Relaxed surfaces of U2IClN2 (P4mm)

Miller indices refer to the conventional cell with roughly a = 4.0 Å, c = 8.2 Å. A slab's termination, or an adsorbate's site, needn't be the most stable one. Unless it was free, the lattice is the bulk crystal's, which may come from another functional.

A (001) slab (2 Cl, 2 I, 4 N and 4 U atoms, net moment 8 μB), relaxed in r2SCAN+rVV10 with the first 4 atoms held:
12
Lattice="3.9532 0 0 0 3.9532 0 0 0 28.9969" pbc="T T F"
U 0 0 11.898
Cl 1.977 1.977 13.284
I 0 0 15.713
U 1.977 1.977 17.62
I 0 0 7.643
U 1.977 1.977 9.621
N 1.977 0 10.729
N 0 1.977 10.729
N 1.977 0 18.736
N 0 1.977 18.736
U 0 0 19.889
Cl 1.977 1.977 21.425

A (102) slab (5 Cl, 5 I, 10 N and 10 U atoms, net moment 20 μB), relaxed in r2SCAN+rVV10 with the first 8 atoms held:
30
Lattice="3.9532 0 0 0 11.2496 0 0 0 28.0749" pbc="T T F"
N 0 7.066 11.928
N 1.977 5.677 13.334
Cl 1.977 8.886 13.726
I 0 0.753 14.027
U 1.977 3.499 13.961
U 0 6.511 14.158
N 0 4.288 14.741
N 1.977 2.899 16.147
N 1.977 11.009 7.803
Cl 1.977 2.738 8.072
I 0 6.315 8.208
U 0 0.672 8.5
U 1.977 9 8.471
N 0 9.763 9.175
N 1.977 8.421 10.569
Cl 1.977 0.38 10.939
I 0 3.509 11.162
U 1.977 6.255 11.169
U 0 9.275 11.44
Cl 1.977 6.109 16.65
U 1.977 0.766 16.715
U 0 3.786 16.934
I 0 9.239 16.979
N 0 1.558 17.469
N 1.977 0.318 18.97
Cl 1.977 3.496 19.49
U 0 1.143 19.624
U 1.977 9.479 19.788
I 0 6.953 20.239
N 0 10.372 20.389

A (112) slab (6 Cl, 6 I, 12 N and 12 U atoms, net moment 24 μB), relaxed in r2SCAN+rVV10 with the first 12 atoms held:
36
Lattice="5.5906 0 0 0 9.7621 0 0 0 27.9697" pbc="T T F"
I 2.795 2.469 12.293
U 0 7.503 12.4
N 1.398 5.742 12.874
N 4.193 5.742 12.874
Cl 2.795 8.639 13.194
U 0 4.032 13.385
I 0 0.868 14.585
U 2.795 5.903 14.692
N 1.398 4.141 15.166
N 4.193 4.141 15.166
Cl 0 7.039 15.485
U 2.795 2.432 15.677
I 2.795 5.732 7.612
U 0 0.856 8.394
N 1.28 8.975 8.51
N 4.31 8.975 8.51
Cl 2.795 1.904 8.594
U 0 7.226 8.852
I 0 3.972 9.908
U 2.795 9.014 10.086
N 1.393 7.277 10.604
N 4.198 7.277 10.604
Cl 0 0.507 11.119
U 2.795 5.592 11.125
U 0 4.364 16.934
I 2.795 9.045 16.867
N 1.398 2.62 17.423
N 4.192 2.62 17.423
Cl 2.795 5.619 17.861
U 0 0.962 18.061
U 2.795 2.848 19.169
N 1.501 1.075 19.653
N 4.09 1.075 19.653
I 0 7.653 19.673
Cl 0 4.11 19.902
U 2.795 9.267 19.956

A (103) slab (5 Cl, 5 I, 10 N and 10 U atoms, net moment 20 μB), relaxed in r2SCAN+rVV10 with the first 12 atoms held:
30
Lattice="3.9532 0 0 0 14.3071 0 0 0 25.6592" pbc="T T F"
U 0 5.12 11.182
Cl 1.977 7.533 11.225
N 0 2.826 11.316
I 0 10.53 12.132
N 1.977 1.187 12.421
U 1.977 13.235 12.608
U 0 1.843 13.393
Cl 1.977 4.257 13.436
N 0 13.856 13.527
I 0 7.253 14.344
N 1.977 12.217 14.632
U 1.977 9.959 14.819
I 0 2.845 7.487
N 1.977 7.573 8.002
U 1.977 5.457 8.242
U 0 8.318 8.871
Cl 1.977 10.4 8.936
N 0 6.04 9.087
I 0 13.839 9.85
N 1.977 4.45 10.188
U 1.977 2.184 10.403
U 0 12.911 15.592
Cl 1.977 0.975 15.739
N 0 10.588 15.72
N 1.977 9.035 16.894
I 0 4.233 16.954
U 1.977 6.803 17.162
U 0 9.678 17.719
N 0 7.521 17.961
Cl 1.977 12.099 18.021
